Relaxed structures from a DFT study of WCl5 adsorbed on hydroxylated wurtzite ZnO(10-10), with 3.0 terminal OH, 3.0 bridging OH and 3.0 H2O per nm²

They can include metastable forms and reference structures, such as a clean host or a free molecule. Learned potentials proposed many of the starting structures, and made any amorphous part.

A slab (Cl5H32O80WZn64, net moment 1 μB), relaxed in r2SCAN+rVV10 with the first 88 atoms held:
182
Lattice="12.9027 0 0 0 10.3924 0 0 0 35" pbc="T T F"
H 1.854 4.167 5.003
H 8.318 4.17 5.008
H 1.847 9.373 5
H 8.319 9.37 5.009
H 6.069 4.037 5.57
H 12.515 4.037 5.569
H 6.075 9.238 5.571
H 12.517 9.236 5.568
O 1.286 4.003 5.761
O 5.088 4.026 5.765
O 7.744 4.007 5.762
O 11.533 4.026 5.764
O 1.282 9.206 5.76
O 5.092 9.226 5.764
O 7.747 9.205 5.763
O 11.533 9.224 5.76
H 4.942 3.122 6.176
H 11.389 3.121 6.174
H 4.946 8.321 6.171
H 11.388 8.32 6.169
H 1.544 2.453 6.562
H 7.999 2.456 6.565
H 1.546 7.647 6.561
H 8.002 7.651 6.565
O 4.84 1.925 7.349
O 11.291 1.925 7.347
Zn 1.596 5.087 7.326
Zn 8.048 5.091 7.327
O 4.841 7.121 7.347
O 11.292 7.121 7.347
Zn 1.595 10.286 7.326
Zn 8.048 10.287 7.33
Zn 4.858 0.016 7.388
Zn 11.307 0.016 7.384
O 1.598 1.899 7.387
O 8.049 1.902 7.389
Zn 4.857 5.213 7.388
Zn 11.308 5.212 7.388
O 1.599 7.095 7.386
O 8.051 7.097 7.39
Zn 3.285 2.573 8.286
Zn 6.37 2.577 8.334
Zn 9.738 2.574 8.288
Zn 12.822 2.575 8.333
O 3.223 4.545 8.29
O 9.675 4.546 8.292
Zn 3.287 7.769 8.285
Zn 6.372 7.772 8.333
Zn 9.739 7.77 8.288
Zn 12.823 7.772 8.332
O 3.223 9.742 8.289
O 9.676 9.742 8.292
O 0.008 4.541 8.365
O 6.46 4.542 8.366
O 0.007 9.737 8.365
O 6.46 9.737 8.367
O 3.217 1.942 10.145
O 9.669 1.943 10.146
O 3.217 7.139 10.144
O 9.669 7.139 10.147
O 0 1.941 10.18
O 6.451 1.942 10.181
Zn 0.002 5.164 10.217
Zn 3.221 5.161 10.169
Zn 6.453 5.164 10.218
Zn 9.673 5.161 10.171
O 0 7.138 10.18
O 6.451 7.138 10.181
Zn 0.001 10.359 10.217
Zn 3.221 10.357 10.169
Zn 6.452 10.36 10.218
Zn 9.673 10.357 10.171
Zn 1.617 2.58 11.08
Zn 4.825 2.575 11.082
Zn 8.068 2.58 11.08
Zn 11.278 2.576 11.082
O 1.624 4.546 11.136
O 4.824 4.545 11.131
O 8.075 4.546 11.136
O 11.277 4.545 11.132
Zn 1.617 7.777 11.079
Zn 4.826 7.771 11.081
Zn 8.068 7.777 11.08
Zn 11.279 7.772 11.082
O 1.623 9.742 11.136
O 4.824 9.74 11.131
O 8.075 9.743 11.136
O 11.276 9.74 11.132
Zn 11.285 0 12.977
O 4.838 1.949 12.95
O 1.603 1.968 12.954
O 8.052 1.965 12.952
O 11.293 1.973 12.957
Zn 1.613 5.186 12.993
Zn 4.835 5.182 12.984
Zn 8.069 5.193 12.979
Zn 11.307 5.194 12.98
O 1.608 7.154 12.96
O 4.815 7.152 12.964
O 8.056 7.159 12.952
O 11.289 7.16 12.953
Zn 1.626 10.386 12.992
Zn 4.823 10.366 12.989
Zn 8.054 10.389 12.985
Zn 0.004 2.588 13.909
Zn 3.225 2.585 13.886
Zn 6.44 2.563 13.915
Zn 9.665 2.578 13.873
O 6.464 4.541 13.893
O 3.222 4.562 13.923
O 9.691 4.555 13.908
Zn 0.002 7.8 13.894
Zn 6.434 7.78 13.893
Zn 9.671 7.795 13.875
O 3.218 9.715 13.911
O 6.452 9.755 13.911
O 9.669 9.765 13.904
O 12.899 9.772 13.896
O 12.899 4.57 13.961
Zn 3.207 7.742 13.956
O 3.236 1.92 15.708
O 9.658 1.985 15.733
Zn 6.401 5.176 15.739
Zn 9.679 5.225 15.713
O 6.434 7.142 15.744
O 9.664 7.161 15.73
Zn 9.736 0.003 15.753
O 6.449 1.95 15.788
O 12.876 1.962 15.777
Zn 3.325 5.16 15.794
Zn 0.047 5.283 15.785
O 3.182 7.12 15.839
O 12.891 7.215 15.763
Zn 3.311 10.347 15.766
Zn 6.374 10.372 15.776
Zn 12.816 10.365 15.763
O 1.622 4.409 16.625
O 1.587 9.742 16.64
Zn 1.633 2.405 16.745
Zn 11.273 2.516 16.715
Zn 4.813 2.589 16.735
O 4.882 4.498 16.704
O 8.087 4.505 16.686
O 11.301 4.527 16.735
Zn 8.029 7.712 16.723
Zn 11.273 7.847 16.709
O 4.853 9.692 16.716
O 8.067 9.708 16.684
O 11.268 9.758 16.725
Zn 8.049 2.497 16.779
Zn 4.822 7.79 16.786
Zn 1.628 7.757 16.885
H 8.098 5.094 17.497
H 1.646 10.261 17.494
H 8.11 10.251 17.517
H 1.716 4.697 17.558
H 11.271 4.979 17.601
H 5.051 5.595 17.873
H 4.728 0.499 17.952
H 11.18 0.537 18.006
O 0.798 6.511 18.232
O 1.933 1.355 18.303
O 4.573 1.409 18.33
O 8.377 1.409 18.326
O 5.213 6.502 18.299
O 8.285 6.589 18.274
O 11.006 1.45 18.37
O 10.794 6.787 18.354
H 3.585 1.413 18.524
H 10.015 1.45 18.546
H 9.781 6.741 18.508
H 4.524 6.602 18.977
H 7.62 6.688 18.962
H 1.442 1.572 19.102
H 7.826 1.562 19.099
Cl 2.823 8.247 19.125
H 11.231 7.112 19.171
Cl 2.806 4.678 19.478
W 1.181 6.42 19.957
Cl 12.522 8.125 20.509
Cl 12.582 4.783 20.571
Cl 2.287 6.773 21.956

A slab (Cl5H32O80WZn64, net moment 1 μB), relaxed in r2SCAN+rVV10 with the first 88 atoms held:
182
Lattice="12.9027 0 0 0 10.3924 0 0 0 35" pbc="T T F"
H 1.854 4.167 5.003
H 8.318 4.17 5.008
H 1.847 9.373 5
H 8.319 9.37 5.009
H 6.069 4.037 5.57
H 12.515 4.037 5.569
H 6.075 9.238 5.571
H 12.517 9.236 5.568
O 1.286 4.003 5.761
O 5.088 4.026 5.765
O 7.744 4.007 5.762
O 11.533 4.026 5.764
O 1.282 9.206 5.76
O 5.092 9.226 5.764
O 7.747 9.205 5.763
O 11.533 9.224 5.76
H 4.942 3.122 6.176
H 11.389 3.121 6.174
H 4.946 8.321 6.171
H 11.388 8.32 6.169
H 1.544 2.453 6.562
H 7.999 2.456 6.565
H 1.546 7.647 6.561
H 8.002 7.651 6.565
O 4.84 1.925 7.349
O 11.291 1.925 7.347
Zn 1.596 5.087 7.326
Zn 8.048 5.091 7.327
O 4.841 7.121 7.347
O 11.292 7.121 7.347
Zn 1.595 10.286 7.326
Zn 8.048 10.287 7.33
Zn 4.858 0.016 7.388
Zn 11.307 0.016 7.384
O 1.598 1.899 7.387
O 8.049 1.902 7.389
Zn 4.857 5.213 7.388
Zn 11.308 5.212 7.388
O 1.599 7.095 7.386
O 8.051 7.097 7.39
Zn 3.285 2.573 8.286
Zn 6.37 2.577 8.334
Zn 9.738 2.574 8.288
Zn 12.822 2.575 8.333
O 3.223 4.545 8.29
O 9.675 4.546 8.292
Zn 3.287 7.769 8.285
Zn 6.372 7.772 8.333
Zn 9.739 7.77 8.288
Zn 12.823 7.772 8.332
O 3.223 9.742 8.289
O 9.676 9.742 8.292
O 0.008 4.541 8.365
O 6.46 4.542 8.366
O 0.007 9.737 8.365
O 6.46 9.737 8.367
O 3.217 1.942 10.145
O 9.669 1.943 10.146
O 3.217 7.139 10.144
O 9.669 7.139 10.147
O 0 1.941 10.18
O 6.451 1.942 10.181
Zn 0.002 5.164 10.217
Zn 3.221 5.161 10.169
Zn 6.453 5.164 10.218
Zn 9.673 5.161 10.171
O 0 7.138 10.18
O 6.451 7.138 10.181
Zn 0.001 10.359 10.217
Zn 3.221 10.357 10.169
Zn 6.452 10.36 10.218
Zn 9.673 10.357 10.171
Zn 1.617 2.58 11.08
Zn 4.825 2.575 11.082
Zn 8.068 2.58 11.08
Zn 11.278 2.576 11.082
O 1.624 4.546 11.136
O 4.824 4.545 11.131
O 8.075 4.546 11.136
O 11.277 4.545 11.132
Zn 1.617 7.777 11.079
Zn 4.826 7.771 11.081
Zn 8.068 7.777 11.08
Zn 11.279 7.772 11.082
O 1.623 9.742 11.136
O 4.824 9.74 11.131
O 8.075 9.743 11.136
O 11.276 9.74 11.132
O 1.603 1.974 12.949
O 1.605 7.151 12.937
Zn 1.627 0.008 12.977
O 4.839 1.96 12.954
O 8.044 1.96 12.95
O 11.291 1.959 12.957
Zn 1.605 5.187 12.985
Zn 4.839 5.186 12.985
Zn 8.055 5.19 12.984
Zn 11.291 5.19 12.983
O 4.854 7.157 12.959
O 8.069 7.155 12.963
O 11.276 7.158 12.972
Zn 4.841 10.379 12.983
Zn 8.058 10.379 12.99
Zn 11.281 10.372 12.988
Zn 0.001 2.578 13.908
Zn 3.22 2.582 13.885
Zn 6.443 2.581 13.915
Zn 9.663 2.577 13.866
O 3.216 4.554 13.9
O 6.455 4.56 13.932
O 9.674 4.556 13.919
O 12.896 4.558 13.938
Zn 0.007 7.796 13.884
Zn 3.217 7.784 13.867
Zn 6.465 7.772 13.926
Zn 9.664 7.755 13.945
O 6.45 9.749 13.917
O 9.664 9.724 13.897
O 0.017 9.766 13.884
O 3.224 9.756 13.906
O 9.642 1.933 15.703
O 3.197 1.968 15.73
Zn 3.28 5.186 15.745
Zn 9.659 5.191 15.746
O 3.206 7.144 15.703
O 0.031 7.188 15.742
Zn 9.729 10.347 15.749
Zn 12.896 10.366 15.749
Zn 3.295 0.004 15.758
O 0.026 1.96 15.78
O 6.423 1.957 15.783
Zn 6.37 5.206 15.787
Zn 0.01 5.253 15.763
O 9.643 7.129 15.841
O 6.497 7.167 15.803
Zn 6.362 10.376 15.776
O 11.294 4.404 16.616
Zn 4.812 7.823 16.64
O 11.322 9.751 16.628
Zn 11.268 2.408 16.686
Zn 4.805 2.623 16.715
O 1.604 4.523 16.729
O 4.821 4.536 16.717
O 8.045 4.459 16.685
Zn 11.289 7.856 16.741
O 1.635 9.702 16.701
O 4.823 9.723 16.723
O 8.039 9.734 16.678
Zn 8.052 2.438 16.759
Zn 1.623 2.514 16.802
Zn 1.624 7.703 16.797
Zn 8.085 7.746 16.906
H 11.234 4.754 17.526
H 1.668 10.254 17.531
H 8.11 10.28 17.513
H 8.11 4.797 17.599
H 1.692 5.08 17.553
H 4.708 5.692 17.827
H 4.729 0.539 17.937
H 11.182 0.458 18.019
O 11.762 6.578 18.166
O 1.929 1.406 18.332
O 4.572 1.445 18.325
O 8.389 1.388 18.318
O 2.085 6.627 18.318
O 4.619 6.603 18.266
O 11.028 1.38 18.358
H 3.588 1.447 18.526
H 3.61 6.654 18.483
O 7.257 6.69 18.487
H 10.043 1.403 18.557
H 6.296 6.733 18.698
Cl 9.662 8.338 19.009
H 1.385 1.558 19.111
H 7.884 1.574 19.114
H 1.579 6.816 19.12
Cl 9.742 4.747 19.349
H 7.779 6.826 19.292
W 11.34 6.563 19.883
Cl 12.842 8.289 20.387
Cl 12.829 4.965 20.603
Cl 10.144 6.864 21.844

A slab (Cl5H32O80WZn64, net moment 1 μB), relaxed in r2SCAN+rVV10 with the first 88 atoms held:
182
Lattice="12.9027 0 0 0 10.3924 0 0 0 35" pbc="T T F"
H 1.854 4.167 5.003
H 8.318 4.17 5.008
H 1.847 9.373 5
H 8.319 9.37 5.009
H 6.069 4.037 5.57
H 12.515 4.037 5.569
H 6.075 9.238 5.571
H 12.517 9.236 5.568
O 1.286 4.003 5.761
O 5.088 4.026 5.765
O 7.744 4.007 5.762
O 11.533 4.026 5.764
O 1.282 9.206 5.76
O 5.092 9.226 5.764
O 7.747 9.205 5.763
O 11.533 9.224 5.76
H 4.942 3.122 6.176
H 11.389 3.121 6.174
H 4.946 8.321 6.171
H 11.388 8.32 6.169
H 1.544 2.453 6.562
H 7.999 2.456 6.565
H 1.546 7.647 6.561
H 8.002 7.651 6.565
O 4.84 1.925 7.349
O 11.291 1.925 7.347
Zn 1.596 5.087 7.326
Zn 8.048 5.091 7.327
O 4.841 7.121 7.347
O 11.292 7.121 7.347
Zn 1.595 10.286 7.326
Zn 8.048 10.287 7.33
Zn 4.858 0.016 7.388
Zn 11.307 0.016 7.384
O 1.598 1.899 7.387
O 8.049 1.902 7.389
Zn 4.857 5.213 7.388
Zn 11.308 5.212 7.388
O 1.599 7.095 7.386
O 8.051 7.097 7.39
Zn 3.285 2.573 8.286
Zn 6.37 2.577 8.334
Zn 9.738 2.574 8.288
Zn 12.822 2.575 8.333
O 3.223 4.545 8.29
O 9.675 4.546 8.292
Zn 3.287 7.769 8.285
Zn 6.372 7.772 8.333
Zn 9.739 7.77 8.288
Zn 12.823 7.772 8.332
O 3.223 9.742 8.289
O 9.676 9.742 8.292
O 0.008 4.541 8.365
O 6.46 4.542 8.366
O 0.007 9.737 8.365
O 6.46 9.737 8.367
O 3.217 1.942 10.145
O 9.669 1.943 10.146
O 3.217 7.139 10.144
O 9.669 7.139 10.147
O 0 1.941 10.18
O 6.451 1.942 10.181
Zn 0.002 5.164 10.217
Zn 3.221 5.161 10.169
Zn 6.453 5.164 10.218
Zn 9.673 5.161 10.171
O 0 7.138 10.18
O 6.451 7.138 10.181
Zn 0.001 10.359 10.217
Zn 3.221 10.357 10.169
Zn 6.452 10.36 10.218
Zn 9.673 10.357 10.171
Zn 1.617 2.58 11.08
Zn 4.825 2.575 11.082
Zn 8.068 2.58 11.08
Zn 11.278 2.576 11.082
O 1.624 4.546 11.136
O 4.824 4.545 11.131
O 8.075 4.546 11.136
O 11.277 4.545 11.132
Zn 1.617 7.777 11.079
Zn 4.826 7.771 11.081
Zn 8.068 7.777 11.08
Zn 11.279 7.772 11.082
O 1.623 9.742 11.136
O 4.824 9.74 11.131
O 8.075 9.743 11.136
O 11.276 9.74 11.132
O 1.604 1.959 12.947
O 8.057 7.157 12.947
Zn 8.047 0.01 12.977
O 4.838 1.96 12.955
O 8.052 1.978 12.953
O 11.293 1.965 12.961
Zn 1.615 5.188 12.986
Zn 4.839 5.183 12.984
Zn 8.076 5.192 12.987
Zn 11.293 5.187 12.987
O 1.58 7.153 12.954
O 4.823 7.154 12.952
O 11.299 7.155 12.968
Zn 1.612 10.381 12.989
Zn 4.828 10.38 12.984
Zn 11.301 10.378 12.988
Zn 0.009 2.564 13.914
Zn 3.215 2.579 13.89
Zn 6.442 2.579 13.91
Zn 9.669 2.604 13.87
O 0.001 4.546 13.931
O 3.224 4.553 13.906
O 6.467 4.555 13.913
Zn 3.194 7.776 13.89
Zn 6.441 7.785 13.873
Zn 9.674 7.791 13.873
O 0.009 9.74 13.918
O 3.219 9.748 13.906
O 6.45 9.761 13.919
O 9.659 9.756 13.864
O 9.682 4.582 13.957
Zn 12.901 7.766 13.962
O 3.206 1.948 15.728
O 9.634 1.964 15.708
O 6.439 7.144 15.735
O 3.169 7.154 15.73
O 9.633 7.204 15.74
Zn 9.713 10.381 15.707
Zn 6.36 0.01 15.776
O 0.029 1.931 15.781
O 6.438 1.98 15.789
Zn 0.043 5.203 15.76
Zn 3.308 5.2 15.756
Zn 6.388 5.179 15.76
Zn 9.704 5.271 15.786
O 12.892 7.141 15.849
Zn 12.874 10.332 15.794
Zn 3.283 10.374 15.763
O 11.299 4.403 16.623
Zn 4.79 7.825 16.633
O 11.254 9.759 16.633
Zn 11.278 2.405 16.68
Zn 4.798 2.619 16.717
O 1.643 4.483 16.692
O 4.854 4.53 16.713
O 8.082 4.519 16.748
Zn 8.036 7.766 16.679
O 1.636 9.678 16.712
O 4.834 9.725 16.718
O 8.051 9.749 16.683
Zn 1.628 2.487 16.804
Zn 8.057 2.478 16.773
Zn 11.298 7.863 16.827
Zn 1.597 7.673 16.932
H 1.756 5.025 17.526
H 1.665 10.235 17.539
H 8.113 10.287 17.522
H 11.403 4.686 17.557
H 8.069 4.9 17.643
H 4.867 5.709 17.833
H 4.73 0.538 17.941
H 11.169 0.465 18.011
O 10.549 6.585 18.168
O 1.935 1.387 18.336
O 4.572 1.444 18.328
O 8.381 1.412 18.328
O 2.26 6.494 18.313
O 4.784 6.617 18.27
O 11.022 1.387 18.358
O 7.507 6.958 18.448
H 3.587 1.442 18.53
H 3.777 6.619 18.505
H 10.039 1.415 18.56
H 6.549 6.934 18.661
H 1.384 1.546 19.109
H 7.867 1.587 19.121
H 1.718 6.568 19.108
Cl 12.654 8.243 19.102
H 8.007 7.293 19.233
Cl 12.53 4.702 19.417
W 10.954 6.486 19.888
Cl 9.415 8.246 20.407
Cl 9.383 4.89 20.477
Cl 11.995 6.792 21.926

A slab (Cl5H32O80WZn64, net moment 1 μB), relaxed in r2SCAN+rVV10 with the first 88 atoms held:
182
Lattice="12.9027 0 0 0 10.3924 0 0 0 35" pbc="T T F"
H 1.854 4.167 5.003
H 8.318 4.17 5.008
H 1.847 9.373 5
H 8.319 9.37 5.009
H 6.069 4.037 5.57
H 12.515 4.037 5.569
H 6.075 9.238 5.571
H 12.517 9.236 5.568
O 1.286 4.003 5.761
O 5.088 4.026 5.765
O 7.744 4.007 5.762
O 11.533 4.026 5.764
O 1.282 9.206 5.76
O 5.092 9.226 5.764
O 7.747 9.205 5.763
O 11.533 9.224 5.76
H 4.942 3.122 6.176
H 11.389 3.121 6.174
H 4.946 8.321 6.171
H 11.388 8.32 6.169
H 1.544 2.453 6.562
H 7.999 2.456 6.565
H 1.546 7.647 6.561
H 8.002 7.651 6.565
O 4.84 1.925 7.349
O 11.291 1.925 7.347
Zn 1.596 5.087 7.326
Zn 8.048 5.091 7.327
O 4.841 7.121 7.347
O 11.292 7.121 7.347
Zn 1.595 10.286 7.326
Zn 8.048 10.287 7.33
Zn 4.858 0.016 7.388
Zn 11.307 0.016 7.384
O 1.598 1.899 7.387
O 8.049 1.902 7.389
Zn 4.857 5.213 7.388
Zn 11.308 5.212 7.388
O 1.599 7.095 7.386
O 8.051 7.097 7.39
Zn 3.285 2.573 8.286
Zn 6.37 2.577 8.334
Zn 9.738 2.574 8.288
Zn 12.822 2.575 8.333
O 3.223 4.545 8.29
O 9.675 4.546 8.292
Zn 3.287 7.769 8.285
Zn 6.372 7.772 8.333
Zn 9.739 7.77 8.288
Zn 12.823 7.772 8.332
O 3.223 9.742 8.289
O 9.676 9.742 8.292
O 0.008 4.541 8.365
O 6.46 4.542 8.366
O 0.007 9.737 8.365
O 6.46 9.737 8.367
O 3.217 1.942 10.145
O 9.669 1.943 10.146
O 3.217 7.139 10.144
O 9.669 7.139 10.147
O 0 1.941 10.18
O 6.451 1.942 10.181
Zn 0.002 5.164 10.217
Zn 3.221 5.161 10.169
Zn 6.453 5.164 10.218
Zn 9.673 5.161 10.171
O 0 7.138 10.18
O 6.451 7.138 10.181
Zn 0.001 10.359 10.217
Zn 3.221 10.357 10.169
Zn 6.452 10.36 10.218
Zn 9.673 10.357 10.171
Zn 1.617 2.58 11.08
Zn 4.825 2.575 11.082
Zn 8.068 2.58 11.08
Zn 11.278 2.576 11.082
O 1.624 4.546 11.136
O 4.824 4.545 11.131
O 8.075 4.546 11.136
O 11.277 4.545 11.132
Zn 1.617 7.777 11.079
Zn 4.826 7.771 11.081
Zn 8.068 7.777 11.08
Zn 11.279 7.772 11.082
O 1.623 9.742 11.136
O 4.824 9.74 11.131
O 8.075 9.743 11.136
O 11.276 9.74 11.132
Zn 8.055 0.003 12.983
O 1.601 1.967 12.957
O 4.835 1.965 12.956
O 8.051 1.971 12.956
O 11.294 1.966 12.961
Zn 1.616 5.19 12.987
Zn 4.84 5.185 12.982
Zn 8.057 5.197 12.973
Zn 11.296 5.186 12.978
O 1.601 7.16 12.962
O 4.842 7.158 12.959
O 8.062 7.164 12.957
O 11.288 7.156 12.961
Zn 1.618 10.387 12.99
Zn 4.838 10.385 12.981
Zn 11.29 10.386 12.98
Zn 0.002 2.568 13.926
Zn 3.217 2.595 13.894
Zn 6.441 2.579 13.917
Zn 9.668 2.573 13.89
O -0.001 4.551 13.927
O 3.225 4.571 13.914
O 6.461 4.559 13.913
O 9.674 4.552 13.891
Zn 3.225 7.778 13.893
Zn 6.452 7.789 13.908
Zn 9.672 7.798 13.888
Zn 12.894 7.785 13.907
O 3.227 9.747 13.901
O 0 9.756 13.912
O 6.454 9.763 13.919
O 9.668 9.764 13.898
Zn 3.321 0.026 15.745
O 3.219 1.984 15.736
O 9.659 1.972 15.746
Zn 9.629 5.242 15.687
Zn 9.732 10.387 15.747
Zn 6.38 0.005 15.78
Zn 12.832 0.002 15.773
O 6.435 1.975 15.79
O 12.888 1.982 15.811
Zn 0.016 5.186 15.759
Zn 3.336 5.181 15.775
Zn 6.399 5.194 15.762
O 3.214 7.147 15.759
O 12.889 7.135 15.79
O 6.46 7.162 15.774
O 9.67 7.175 15.751
O 1.651 4.486 16.642
O 11.231 4.5 16.619
O 1.623 9.749 16.608
O 4.876 4.55 16.732
O 8.072 4.512 16.705
Zn 1.615 7.762 16.685
Zn 4.828 7.833 16.713
Zn 11.285 7.82 16.739
O 4.841 9.729 16.716
O 8.062 9.717 16.694
O 11.28 9.721 16.689
Zn 1.622 2.457 16.838
Zn 8.05 2.502 16.776
Zn 11.275 2.493 16.789
Zn 4.811 2.639 16.753
Zn 8.054 7.726 16.778
H 11.274 4.882 17.518
H 8.111 5.086 17.523
H 1.68 10.27 17.472
H 8.088 10.285 17.518
H 1.696 4.739 17.585
H 11.086 0.419 17.938
H 4.765 0.537 17.936
H 4.903 5.684 17.882
O 1.976 1.27 18.297
O 10.918 1.318 18.347
O 4.611 1.438 18.336
O 8.289 1.386 18.321
O 4.943 6.606 18.306
O 8.366 6.598 18.312
O 10.932 6.731 18.383
H 9.934 1.343 18.534
H 3.624 1.424 18.533
H 9.935 6.684 18.566
H 4.207 6.622 18.94
Cl 1.604 7.342 18.883
H 1.473 1.495 19.087
H 7.722 1.549 19.081
Cl 12.746 3.765 19.074
H 7.772 6.724 19.059
H 11.443 6.711 19.226
Cl 2.944 4.412 19.573
W 0.937 5.356 20.649
O 12.402 6.277 20.622
Cl 2.285 6.591 22.04
Cl 0.59 3.793 22.253

A slab (H32O80Zn64), relaxed in r2SCAN+rVV10 with the first 88 atoms held:
176
Lattice="12.9027 0 0 0 10.3924 0 0 0 31" pbc="T T F"
H 1.854 4.167 5.003
H 8.318 4.17 5.008
H 1.847 9.373 5
H 8.319 9.37 5.009
H 6.069 4.037 5.57
H 12.515 4.037 5.569
H 6.075 9.238 5.571
H 12.517 9.236 5.568
O 1.286 4.003 5.761
O 5.088 4.026 5.765
O 7.744 4.007 5.762
O 11.533 4.026 5.764
O 1.282 9.206 5.76
O 5.092 9.226 5.764
O 7.747 9.205 5.763
O 11.533 9.224 5.76
H 4.942 3.122 6.176
H 11.389 3.121 6.174
H 4.946 8.321 6.171
H 11.388 8.32 6.169
H 1.544 2.453 6.562
H 7.999 2.456 6.565
H 1.546 7.647 6.561
H 8.002 7.651 6.565
O 4.84 1.925 7.349
O 11.291 1.925 7.347
Zn 1.596 5.087 7.326
Zn 8.048 5.091 7.327
O 4.841 7.121 7.347
O 11.292 7.121 7.347
Zn 1.595 10.286 7.326
Zn 8.048 10.287 7.33
Zn 4.858 0.016 7.388
Zn 11.307 0.016 7.384
O 1.598 1.899 7.387
O 8.049 1.902 7.389
Zn 4.857 5.213 7.388
Zn 11.308 5.212 7.388
O 1.599 7.095 7.386
O 8.051 7.097 7.39
Zn 3.285 2.573 8.286
Zn 6.37 2.577 8.334
Zn 9.738 2.574 8.288
Zn 12.822 2.575 8.333
O 3.223 4.545 8.29
O 9.675 4.546 8.292
Zn 3.287 7.769 8.285
Zn 6.372 7.772 8.333
Zn 9.739 7.77 8.288
Zn 12.823 7.772 8.332
O 3.223 9.742 8.289
O 9.676 9.742 8.292
O 0.008 4.541 8.365
O 6.46 4.542 8.366
O 0.007 9.737 8.365
O 6.46 9.737 8.367
O 3.217 1.942 10.145
O 9.669 1.943 10.146
O 3.217 7.139 10.144
O 9.669 7.139 10.147
O 0 1.941 10.18
O 6.451 1.942 10.181
Zn 0.002 5.164 10.217
Zn 3.221 5.161 10.169
Zn 6.453 5.164 10.218
Zn 9.673 5.161 10.171
O 0 7.138 10.18
O 6.451 7.138 10.181
Zn 0.001 10.359 10.217
Zn 3.221 10.357 10.169
Zn 6.452 10.36 10.218
Zn 9.673 10.357 10.171
Zn 1.617 2.58 11.08
Zn 4.825 2.575 11.082
Zn 8.068 2.58 11.08
Zn 11.278 2.576 11.082
O 1.624 4.546 11.136
O 4.824 4.545 11.131
O 8.075 4.546 11.136
O 11.277 4.545 11.132
Zn 1.617 7.777 11.079
Zn 4.826 7.771 11.081
Zn 8.068 7.777 11.08
Zn 11.279 7.772 11.082
O 1.623 9.742 11.136
O 4.824 9.74 11.131
O 8.075 9.743 11.136
O 11.276 9.74 11.132
O 1.595 7.144 12.944
O 4.849 7.15 12.949
O 1.603 1.963 12.951
O 4.837 1.96 12.954
O 8.043 1.967 12.954
O 11.296 1.961 12.957
Zn 1.623 5.172 13.002
Zn 4.821 5.176 12.996
Zn 8.044 5.196 12.979
Zn 11.299 5.198 12.975
O 8.053 7.164 12.961
O 11.291 7.167 12.964
Zn 1.616 10.386 12.991
Zn 4.83 10.381 12.984
Zn 8.05 10.39 12.984
Zn 11.303 10.382 12.981
Zn 0.011 2.588 13.911
Zn 3.215 2.598 13.898
Zn 6.433 2.586 13.912
Zn 9.668 2.581 13.852
O 3.226 4.564 13.935
O 6.457 4.564 13.933
O 9.674 4.558 13.895
O 12.882 4.565 13.926
Zn 0.015 7.77 13.915
Zn 3.216 7.754 13.882
Zn 6.436 7.777 13.915
Zn 9.67 7.8 13.864
O 0.002 9.746 13.922
O 3.221 9.731 13.892
O 6.452 9.754 13.923
O 9.671 9.767 13.904
Zn 9.749 0.015 15.739
O 3.219 1.924 15.716
O 9.653 1.992 15.721
Zn 9.664 5.235 15.687
O 3.214 7.143 15.715
O 9.673 7.174 15.739
Zn 3.295 10.365 15.743
Zn 6.359 0 15.775
O 6.438 1.97 15.789
O 12.896 1.955 15.777
Zn 0.133 5.194 15.784
Zn 6.321 5.194 15.785
O 0.004 7.16 15.802
O 6.454 7.163 15.8
Zn 12.866 10.378 15.781
Zn 3.2 5.157 15.867
Zn 11.297 7.869 16.636
Zn 8.045 2.51 16.745
Zn 11.287 2.522 16.665
Zn 4.786 2.635 16.702
O 1.603 4.482 16.723
O 8.071 4.534 16.696
O 11.264 4.523 16.691
Zn 8.056 7.741 16.733
Zn 4.79 7.812 16.713
O 1.618 9.703 16.676
O 4.837 9.724 16.726
O 8.071 9.74 16.686
O 11.281 9.775 16.735
Zn 1.645 2.583 16.773
O 4.828 4.537 16.759
Zn 1.647 7.698 16.814
H 11.265 4.982 17.549
H 8.109 5.053 17.53
H 1.674 10.285 17.49
H 8.116 10.288 17.512
H 4.728 0.53 17.901
H 11.168 0.553 17.951
H 4.673 5.797 18.008
O 1.918 1.375 18.272
O 4.572 1.429 18.317
O 8.384 1.466 18.332
O 11.011 1.462 18.348
H 1.752 5.939 18.313
O 4.536 6.711 18.367
O 8.453 6.722 18.35
O 10.938 6.791 18.362
H 3.584 1.429 18.487
H 10.02 1.479 18.521
H 3.512 6.769 18.533
H 9.891 6.793 18.516
O 1.97 6.867 18.491
H 1.379 1.537 19.051
H 7.796 1.617 19.077
H 7.907 6.904 19.12
H 11.396 7.07 19.161
